Relaxed surfaces of PdSi9 (R-3m)

Miller indices refer to the conventional cell with roughly a = 3.9 Å, c = 182.7 Å. A slab's termination, or an adsorbate's site, needn't be the most stable one. Unless it was free, the lattice is the bulk crystal's, which may come from another functional.

A (0001) slab (8 Pd and 72 Si atoms), relaxed in r2SCAN:
80
Lattice="3.8612 0 0 0 6.6877 0 0 0 73.5488" pbc="T T F"
Pd 0 6.566 7.116
Pd 1.931 3.625 7.326
Si 1.931 1.233 7.625
Si 0 4.531 8.505
Pd 0 2.141 8.748
Pd 1.931 5.879 8.969
Si 0.002 2.254 11.173
Si 1.933 5.582 11.317
Si 1.933 3.338 12.019
Si 0.003 0.043 12.051
Si 0.004 0.044 14.41
Si 1.934 3.362 14.381
Si 1.934 1.149 15.203
Si 0.004 4.487 15.165
Si 0.004 4.483 17.528
Si 1.935 1.144 17.554
Si 0.004 2.26 18.332
Si 1.935 5.596 18.32
Si 0.004 2.255 20.688
Si 1.935 5.593 20.679
Si 0.004 0.022 21.462
Si 1.935 3.367 21.471
Si 0.004 0.018 23.821
Si 1.934 3.364 23.827
Si 1.934 1.132 24.605
Si 0.004 4.478 24.608
Si 1.934 1.129 26.963
Si 0.003 4.474 26.965
Si 0.003 2.243 27.745
Si 1.933 5.587 27.747
Si 0.002 2.239 30.103
Si 1.933 5.583 30.105
Si 0.002 0.01 30.886
Si 1.933 3.353 30.886
Si 0.001 0.005 33.244
Si 1.932 3.349 33.244
Si 1.932 1.119 34.026
Si 0.001 4.463 34.025
Si 1.931 1.115 36.384
Si 0 4.459 36.383
Si 0 2.229 37.166
Si 1.931 5.573 37.165
Si 3.86 2.225 39.523
Si 1.93 5.568 39.523
Si 1.929 3.339 40.305
Si 3.86 6.682 40.305
Si 1.929 3.335 42.663
Si 3.859 6.678 42.662
Si 1.928 1.104 43.444
Si 3.859 4.449 43.445
Si 1.928 1.1 45.802
Si 3.858 4.445 45.803
Si 3.858 2.214 46.583
Si 1.928 5.559 46.586
Si 3.858 2.21 48.941
Si 1.927 5.555 48.944
Si 1.927 3.324 49.722
Si 3.858 6.67 49.727
Si 1.927 3.32 52.078
Si 3.857 6.666 52.086
Si 1.927 1.094 52.87
Si 3.857 4.433 52.861
Si 1.927 1.091 55.229
Si 3.857 4.428 55.217
Si 3.857 2.204 56.021
Si 1.927 5.544 55.995
Si 1.927 5.538 58.346
Si 3.857 2.2 58.384
Si 3.857 6.644 59.139
Si 1.927 3.325 59.168
Si 1.928 3.35 61.53
Si 3.859 6.645 61.498
Si 1.928 1.106 62.232
Si 3.859 4.434 62.376
Pd 1.93 0.809 64.58
Pd 3.861 4.547 64.801
Si 0 2.157 65.044
Si 1.93 5.455 65.923
Pd 1.93 3.063 66.223
Pd 3.861 0.122 66.433

A (0001) slab with Si10 beyond the crystal's formula (6 Pd and 64 Si atoms), relaxed in r2SCAN:
70
Lattice="3.8612 0 0 -1.9306 3.3439 0 0 0 119.8907" pbc="T T F"
Pd 0 0 7.076
Si 1.931 1.115 7.899
Si 1.931 1.115 10.25
Si 0 2.229 11.022
Si 0 2.229 13.381
Si 0 0 14.162
Si 0 0 16.52
Si 1.931 1.115 17.303
Si 1.931 1.115 19.661
Si 0 2.229 20.444
Si 0 2.229 22.802
Si 0 0 23.585
Si 0 0 25.943
Si 1.931 1.115 26.725
Si 1.931 1.115 29.084
Si 0 2.229 29.866
Si 0 2.229 32.225
Si 0 0 33.007
Si 0 0 35.366
Si 1.931 1.115 36.148
Si 1.931 1.115 38.507
Si 0 2.229 39.289
Si 0 2.229 41.648
Si 0 0 42.43
Si 0 0 44.789
Si 1.931 1.115 45.571
Si 1.931 1.115 47.93
Si 0 2.229 48.712
Si 0 2.229 51.073
Si 0 0 51.854
Si 0 0 54.222
Si 1.931 1.115 54.988
Pd 1.931 1.115 57.385
Si 0 2.229 58.143
Pd 0 0 59.137
Pd 0 2.229 60.754
Si 0 0 61.747
Pd 1.931 1.115 62.506
Si 1.931 1.115 64.902
Si 0 2.229 65.669
Si 0 2.229 68.036
Si 0 0 68.818
Si 0 0 71.179
Si 1.931 1.115 71.961
Si 1.931 1.115 74.32
Si 0 2.229 75.102
Si 0 2.229 77.461
Si 0 0 78.243
Si 0 0 80.602
Si 1.931 1.115 81.384
Si 1.931 1.115 83.743
Si 0 2.229 84.525
Si 0 2.229 86.883
Si 0 0 87.666
Si 0 0 90.024
Si 1.931 1.115 90.807
Si 1.931 1.115 93.165
Si 0 2.229 93.948
Si 0 2.229 96.306
Si 0 0 97.089
Si 0 0 99.447
Si 1.931 1.115 100.23
Si 1.931 1.115 102.588
Si 0 2.229 103.371
Si 0 2.229 105.729
Si 0 0 106.51
Si 0 0 108.868
Si 1.931 1.115 109.641
Si 1.931 1.115 111.992
Pd 0 2.229 112.815

A (0001) slab with Si14 beyond the crystal's formula (6 Pd and 68 Si atoms), relaxed in r2SCAN:
74
Lattice="3.8612 0 0 -1.9306 3.3439 0 0 0 126.1499" pbc="T T F"
Pd 0 0 7.082
Si 1.931 1.115 7.906
Si 1.931 1.115 10.257
Si 0 2.229 11.029
Si 0 2.229 13.388
Si 0 0 14.168
Si 0 0 16.525
Si 1.931 1.115 17.307
Si 1.931 1.115 19.665
Si 0 2.229 20.447
Si 0 2.229 22.804
Si 0 0 23.586
Si 0 0 25.944
Si 1.931 1.115 26.725
Si 1.931 1.115 29.083
Si 0 2.229 29.864
Si 0 2.229 32.222
Si 0 0 33.003
Si 0 0 35.361
Si 1.931 1.115 36.142
Si 1.931 1.115 38.5
Si 0 2.229 39.282
Si 0 2.229 41.64
Si 0 0 42.421
Si 0 0 44.779
Si 1.931 1.115 45.561
Si 1.931 1.115 47.92
Si 0 2.229 48.702
Si 0 2.229 51.061
Si 0 0 51.843
Si 0 0 54.203
Si 1.931 1.115 54.985
Si 1.931 1.115 57.352
Si 0 2.229 58.119
Pd 0 2.229 60.515
Si 0 0 61.273
Pd 1.931 1.115 62.267
Pd 0 0 63.883
Si 1.931 1.115 64.877
Pd 0 2.229 65.635
Si 0 2.229 68.031
Si 0 0 68.798
Si 0 0 71.165
Si 1.931 1.115 71.947
Si 1.931 1.115 74.307
Si 0 2.229 75.089
Si 0 2.229 77.448
Si 0 0 78.23
Si 0 0 80.589
Si 1.931 1.115 81.371
Si 1.931 1.115 83.729
Si 0 2.229 84.51
Si 0 2.229 86.868
Si 0 0 87.65
Si 0 0 90.008
Si 1.931 1.115 90.789
Si 1.931 1.115 93.147
Si 0 2.229 93.928
Si 0 2.229 96.286
Si 0 0 97.067
Si 0 0 99.425
Si 1.931 1.115 100.206
Si 1.931 1.115 102.564
Si 0 2.229 103.346
Si 0 2.229 105.703
Si 0 0 106.485
Si 0 0 108.842
Si 1.931 1.115 109.625
Si 1.931 1.115 111.982
Si 0 2.229 112.762
Si 0 2.229 115.121
Si 0 0 115.893
Si 0 0 118.244
Pd 1.931 1.115 119.067

A (0001) slab with Pd4Si2 beyond the crystal's formula (8 Pd and 38 Si atoms), relaxed in r2SCAN:
46
Lattice="3.8612 0 0 -1.9306 3.3439 0 0 0 80.2681" pbc="T T F"
Pd 0 0 7.233
Si 1.931 1.115 8.04
Pd 0 2.229 8.903
Pd 1.931 1.115 10.559
Si 0 2.229 11.544
Pd 0 0 12.284
Si 0 0 14.675
Si 1.931 1.115 15.421
Si 1.931 1.115 17.792
Si 0 2.229 18.564
Si 0 2.229 20.925
Si 0 0 21.702
Si 0 0 24.06
Si 1.931 1.115 24.839
Si 1.931 1.115 27.197
Si 0 2.229 27.976
Si 0 2.229 30.333
Si 0 0 31.113
Si 0 0 33.47
Si 1.931 1.115 34.25
Si 1.931 1.115 36.607
Si 0 2.229 37.387
Si 0 2.229 39.744
Si 0 0 40.524
Si 0 0 42.881
Si 1.931 1.115 43.661
Si 1.931 1.115 46.018
Si 0 2.229 46.798
Si 0 2.229 49.155
Si 0 0 49.935
Si 0 0 52.292
Si 1.931 1.115 53.072
Si 1.931 1.115 55.429
Si 0 2.229 56.208
Si 0 2.229 58.566
Si 0 0 59.344
Si 0 0 61.704
Si 1.931 1.115 62.476
Si 1.931 1.115 64.847
Si 0 2.229 65.593
Pd 0 2.229 67.984
Si 0 0 68.724
Pd 1.931 1.115 69.709
Pd 0 0 71.365
Si 1.931 1.115 72.228
Pd 0 2.229 73.035

A (0001) slab with Si38 beyond the crystal's formula (4 Pd and 74 Si atoms), relaxed in r2SCAN:
78
Lattice="3.8612 0 0 -1.9306 3.3439 0 0 0 132.4502" pbc="T T F"
Si 0 0 7.277
Si 1.931 1.115 7.884
Si 1.931 1.115 10.266
Si 0 2.229 11.032
Si 0 2.229 13.398
Si 0 0 14.178
Si 0 0 16.537
Si 1.931 1.115 17.317
Si 1.931 1.115 19.676
Si 0 2.229 20.457
Si 0 2.229 22.815
Si 0 0 23.597
Si 0 0 25.955
Si 1.931 1.115 26.737
Si 1.931 1.115 29.095
Si 0 2.229 29.877
Si 0 2.229 32.235
Si 0 0 33.017
Si 0 0 35.375
Si 1.931 1.115 36.157
Si 1.931 1.115 38.514
Si 0 2.229 39.296
Si 0 2.229 41.654
Si 0 0 42.435
Si 0 0 44.794
Si 1.931 1.115 45.575
Si 1.931 1.115 47.934
Si 0 2.229 48.715
Si 0 2.229 51.074
Si 0 0 51.856
Si 0 0 54.215
Si 1.931 1.115 54.996
Si 1.931 1.115 57.357
Si 0 2.229 58.137
Si 0 2.229 60.505
Si 0 0 61.27
Pd 0 0 63.667
Si 1.931 1.115 64.425
Pd 0 2.229 65.417
Pd 1.931 1.115 67.033
Si 0 2.229 68.025
Pd 0 0 68.783
Si 0 0 71.18
Si 1.931 1.115 71.945
Si 1.931 1.115 74.313
Si 0 2.229 75.093
Si 0 2.229 77.454
Si 0 0 78.236
Si 0 0 80.595
Si 1.931 1.115 81.376
Si 1.931 1.115 83.735
Si 0 2.229 84.517
Si 0 2.229 86.875
Si 0 0 87.657
Si 0 0 90.015
Si 1.931 1.115 90.796
Si 1.931 1.115 93.154
Si 0 2.229 93.936
Si 0 2.229 96.294
Si 0 0 97.075
Si 0 0 99.433
Si 1.931 1.115 100.215
Si 1.931 1.115 102.573
Si 0 2.229 103.355
Si 0 2.229 105.713
Si 0 0 106.495
Si 0 0 108.853
Si 1.931 1.115 109.635
Si 1.931 1.115 111.993
Si 0 2.229 112.774
Si 0 2.229 115.133
Si 0 0 115.913
Si 0 0 118.273
Si 1.931 1.115 119.052
Si 1.931 1.115 121.418
Si 0 2.229 122.184
Si 0 2.229 124.566
Si 0 0 125.174
